Relaxed structures: Al0.1875Ga0.8125N/In0.25Al0.3125Ga0.4375N on Al0.1875Ga0.8125N(0001)

Each layer is strained to the substrate's lattice, and an alloy is one quasirandom cell.

Bulk In0.25Al0.3125Ga0.4375N, strained in its (0001) plane (5 Al, 7 Ga, 4 In and 16 N atoms), relaxed in r2SCAN+rVV10:
32
Lattice="6.334 0 0 -3.167 5.4854 0 0 0 10.6705" pbc="T T T"
N 0.124 3.621 0.541
N 1.566 1.022 0.587
N 4.753 0.866 0.715
N 3.039 3.636 0.661
Ga 3.158 1.834 1.31
Ga -0.003 1.853 1.302
Al 1.563 4.55 1.322
In -1.562 4.565 1.332
N -0.108 1.876 3.235
N 3.267 1.854 3.269
N 1.564 4.597 3.273
N -1.569 4.484 3.408
Al 4.764 0.928 3.898
Ga -0.004 3.634 4.028
Ga 3.163 3.655 3.966
In 1.56 0.946 4.094
N 4.911 0.995 5.779
N 3.302 3.73 5.896
N -0.107 3.58 6.007
N 1.474 0.845 6.213
Al -0.024 1.828 6.688
In 3.239 1.833 6.733
Al -1.581 4.541 6.704
In 1.597 4.598 6.689
N -0.042 1.862 8.621
N -1.562 4.526 8.654
N 3.181 1.823 8.839
N 1.546 4.563 8.806
Ga 1.548 0.913 9.312
Al -0.005 3.635 9.331
Ga 4.766 0.91 9.438
Ga 3.155 3.662 9.405

A superlattice of the two layers (13 Al, 29 Ga, 6 In and 48 N atoms), relaxed in r2SCAN:
96
Lattice="6.334 0 0 -3.167 5.4854 0 0 0 31.4451" pbc="T T T"
N 4.737 0.942 0.557
N 0 3.593 0.635
N 3.14 3.59 0.616
N 1.573 0.94 0.828
Al -0.033 1.811 1.278
Al 3.176 1.816 1.285
Ga -1.601 4.53 1.28
Ga 1.575 4.566 1.251
N -0.028 1.822 3.159
N 3.176 1.865 3.177
N -1.628 4.531 3.229
N 1.611 4.546 3.209
Ga 1.575 0.912 3.801
Ga 4.74 0.908 3.842
Ga -0.007 3.643 3.837
Al 3.158 3.642 3.833
N 3.159 3.65 5.727
N 1.578 0.912 5.759
N 4.745 0.909 5.784
N -0.003 3.651 5.783
Ga -0.001 1.821 6.423
Ga 3.158 1.828 6.412
Ga -1.595 4.567 6.408
Ga 1.585 4.563 6.42
N 0.002 1.827 8.371
N 3.164 1.829 8.361
N -1.586 4.576 8.365
N 1.585 4.573 8.373
Ga 1.586 0.916 9.029
Ga 4.748 0.92 9.018
Ga -0.003 3.658 9.015
Ga 3.17 3.656 9.015
N 1.591 0.958 10.994
N 4.753 0.962 10.976
N 0.001 3.626 10.968
N 3.175 3.622 10.961
Al 0.001 1.832 11.574
Al 3.177 1.836 11.585
Ga -1.582 4.575 11.61
Ga 1.591 4.582 11.578
N -0.001 1.836 13.459
N 3.187 1.878 13.478
N 1.63 4.57 13.515
N -1.611 4.56 13.572
Ga 1.595 0.954 14.129
Ga 0.034 3.657 14.139
Al 3.153 3.654 14.144
Ga 4.758 0.923 14.157
N 3.042 3.638 16.025
N 4.76 0.88 16.127
N 1.597 1.047 16.062
N 0.148 3.641 16.069
Ga 0.006 1.858 16.746
Ga 3.183 1.859 16.756
In -1.575 4.574 16.753
Al 1.599 4.569 16.762
N -0.095 1.88 18.684
N 3.29 1.872 18.718
N 1.592 4.612 18.719
N -1.558 4.495 18.839
Al 4.781 0.938 19.348
Ga 3.183 3.668 19.418
In 1.58 0.954 19.528
Ga 0.01 3.645 19.452
N 4.914 0.999 21.233
N -0.102 3.585 21.443
N 3.308 3.735 21.351
N 1.479 0.85 21.653
Al -0.018 1.835 22.127
Al -1.572 4.547 22.144
In 1.599 4.6 22.131
In 3.24 1.837 22.178
N -0.041 1.864 24.067
N -1.561 4.526 24.101
N 3.177 1.822 24.288
N 1.542 4.56 24.253
Ga 1.544 0.91 24.759
Al -0.008 3.634 24.78
Ga 3.154 3.663 24.844
Ga 4.765 0.909 24.872
N 1.554 1.012 26.716
N 0.111 3.615 26.671
N 4.746 0.859 26.82
N 3.03 3.632 26.772
Ga -0.021 1.841 27.424
Ga 3.156 1.829 27.406
Al 1.557 4.549 27.428
In -1.579 4.553 27.464
N -0.139 1.86 29.373
N 3.273 1.851 29.361
N 1.558 4.6 29.381
N -1.597 4.464 29.555
Al 4.733 0.912 30.049
Ga 0.003 3.634 30.121
Ga 3.129 3.631 30.098
In 1.569 0.951 30.161

A superlattice of the two layers (12 Al, 29 Ga, 7 In and 48 N atoms), relaxed in r2SCAN:
96
Lattice="6.334 0 0 -3.167 5.4854 0 0 0 31.4451" pbc="T T T"
N -0.05 1.812 0.545
N -1.649 4.511 0.568
N 3.152 1.853 0.803
N 1.6 4.537 0.777
Ga 1.532 0.88 1.251
Ga 4.747 0.906 1.35
Ga -0.045 3.627 1.28
Al 3.163 3.651 1.335
N 1.553 0.894 3.213
N -0.025 3.638 3.233
N 3.161 3.654 3.215
N 4.744 0.905 3.276
Ga -0.009 1.816 3.897
Ga 3.142 1.819 3.86
Ga -1.601 4.561 3.888
Ga 1.57 4.552 3.876
N -0.005 1.819 5.835
N 3.153 1.818 5.81
N -1.591 4.567 5.832
N 1.574 4.562 5.827
Ga 1.579 0.91 6.483
Ga 4.738 0.91 6.469
Ga -0.007 3.649 6.473
Ga 3.159 3.643 6.462
N 1.585 0.949 8.436
N 4.746 0.951 8.427
N -0.003 3.615 8.417
N 3.167 3.61 8.403
Al -0.002 1.821 9.018
Al 3.167 1.826 9.028
Ga -1.589 4.566 9.037
Ga 1.587 4.567 9.026
N 0.005 1.826 10.899
N 3.172 1.871 10.918
N -1.615 4.552 10.981
N 1.626 4.552 10.964
Ga 1.591 0.925 11.575
Ga 4.754 0.917 11.567
Ga 0.012 3.653 11.568
Al 3.167 3.65 11.575
N 1.595 0.925 13.525
N 4.758 0.913 13.506
N 0.022 3.663 13.501
N 3.164 3.659 13.463
Ga 0 1.843 14.14
Ga -1.574 4.56 14.114
Ga 3.187 1.843 14.155
Ga 1.595 4.573 14.173
N -1.562 4.48 16.03
N -0.096 1.873 16.06
N 3.289 1.861 16.097
N 1.588 4.613 16.152
Al 4.782 0.944 16.725
Ga 3.204 3.669 16.738
In 1.578 0.909 16.837
Ga -0.015 3.649 16.776
N 4.919 1.013 18.588
N 3.335 3.757 18.663
N -0.108 3.601 18.762
N 1.485 0.857 18.965
Al -0.008 1.849 19.447
In 1.609 4.602 19.434
In 3.239 1.857 19.488
Al -1.562 4.563 19.48
N -0.024 1.879 21.378
N -1.547 4.542 21.421
N 3.192 1.838 21.594
N 1.559 4.573 21.556
Ga 1.561 0.929 22.065
Al 0.011 3.649 22.083
Ga 4.779 0.923 22.177
Ga 3.166 3.675 22.155
N 1.572 1.032 24.009
N 0.134 3.629 23.961
N 4.76 0.874 24.125
N 3.046 3.646 24.08
Ga 3.167 1.843 24.714
Ga 0.001 1.86 24.713
In -1.553 4.574 24.739
Al 1.57 4.56 24.73
N -0.111 1.879 26.647
N 3.271 1.857 26.671
N 1.562 4.602 26.679
N -1.568 4.485 26.814
Al 4.762 0.929 27.303
Ga -0.004 3.637 27.429
Ga 3.16 3.657 27.359
In 1.564 0.95 27.482
N 4.894 0.985 29.188
N 3.287 3.722 29.284
N -0.115 3.576 29.41
N 1.468 0.84 29.598
Al -0.031 1.819 30.069
In 3.223 1.832 30.132
Al -1.597 4.535 30.078
In 1.59 4.587 30.094
